Relaxed surfaces of AlTl3Cu2Mo4O16 (I-42d)

Miller indices refer to the conventional cell with roughly a = 11.8 Å, c = 11.7 Å. A slab's termination, or an adsorbate's site, needn't be the most stable one. Unless it was free, the lattice is the bulk crystal's, which may come from another functional.

A (110) slab (2 Al, 4 Cu, 8 Mo, 32 O and 6 Tl atoms), relaxed in r2SCAN+U with the first 32 atoms held:
52
Lattice="10.2345 0 0 -3.6703 9.5538 0 0 0 26.2079" pbc="T T F"
Mo 6.506 5.852 9.519
O 2.714 6.422 9.515
Tl 0 0 9.745
Al 3.282 4.777 9.745
O 5.022 4.836 9.974
Mo 3.129 8.172 9.97
O 7.602 2.124 10.257
Tl -0.277 5.464 10.64
O 1.722 9.05 10.59
O 2.467 1.113 10.724
Cu -0.239 8.954 10.795
O 7.11 6.639 10.936
O 2.507 4.054 11.145
O 4.446 8.201 11.147
O 0.203 2.4 11.845
Mo 1.932 2.414 11.793
O 5.32 2.4 11.862
Mo 7.049 2.414 11.913
O 7.624 4.054 12.562
O -0.671 8.201 12.559
O 1.993 6.639 12.771
Cu 4.878 8.954 12.912
O 7.584 1.113 12.983
Tl 4.84 5.464 13.067
O -3.395 9.05 13.117
O 2.485 2.124 13.45
O -0.095 4.836 13.733
Mo -1.988 8.172 13.737
Tl 5.117 0 13.962
Al -1.835 4.777 13.962
Mo 1.389 5.852 14.188
O -2.404 6.422 14.192
O 1.44 2.929 6.021
Mo 1.783 2.513 7.625
O 2.589 0.983 7.678
O 2.932 3.757 8.386
O 6.087 7.085 8.406
O 0.249 2.4 8.625
O 3.633 9.059 8.595
Tl 5.233 1.661 8.841
Cu -1.207 3.459 8.85
O 7.789 4.791 8.849
Tl 0.125 1.661 14.867
Cu 3.909 3.458 14.864
O 2.67 4.79 14.859
O 5.363 2.397 15.085
O -1.484 9.059 15.112
O 8.043 3.755 15.319
O 0.97 7.085 15.3
O 7.706 0.978 16.022
Mo 6.9 2.507 16.08
O 6.562 2.919 17.687

A (110) slab with CO added as an adsorbate (2 Al, 1 C, 4 Cu, 8 Mo, 33 O and 6 Tl atoms), relaxed in r2SCAN+U with the first 12 atoms held:
54
Lattice="10.2345 0 0 -3.6703 9.5538 0 0 0 26.2079" pbc="T T F"
O 1.44 2.929 6.021
Mo 1.783 2.513 7.625
O 2.589 0.983 7.678
O 2.932 3.757 8.386
O 6.087 7.085 8.406
O 0.249 2.4 8.625
O 3.633 9.059 8.595
Tl 5.233 1.661 8.841
Cu -1.207 3.459 8.85
O 7.789 4.791 8.849
Mo 6.506 5.852 9.519
O 2.714 6.422 9.515
Al 3.282 4.778 9.721
Tl 10.064 0.068 9.847
Mo 2.974 8.185 9.916
O 5.007 4.887 10.044
O 1.407 8.987 10.232
O 7.672 2.145 10.282
Tl -0.337 5.756 10.759
O 2.422 1.092 10.885
O 7.199 6.651 10.91
O 2.558 4.092 11.179
O 4.078 8.339 11.291
Cu -0.103 8.98 11.28
O 5.265 2.235 11.718
Mo 6.991 2.402 11.87
Mo 1.95 2.477 11.868
O 0.217 2.536 11.971
O 7.374 4.096 12.495
O -1.065 8.198 12.646
O 1.9 6.741 12.731
Tl 4.572 5.481 12.818
O 6.389 9.077 12.87
O 7.56 1.179 13.009
Cu 4.383 8.802 13.209
O 2.545 2.24 13.504
O -0.477 5.256 13.526
Mo -2.529 8.19 13.65
Al 8.069 4.936 13.878
Tl 4.593 0.419 14.088
Mo 1.078 6.088 14.123
O 7.214 6.459 14.065
Tl -0.291 1.773 14.705
C 4.072 8.072 14.809
Cu 3.596 3.803 14.943
O 2.157 4.904 14.903
O -2.18 9.083 15.071
O 5.121 2.838 15.167
O 0.72 7.371 15.203
O 7.922 3.932 15.281
O 3.955 7.622 15.844
O 7.344 1.24 16.093
Mo 6.678 2.833 16.129
O 6.427 3.322 17.729
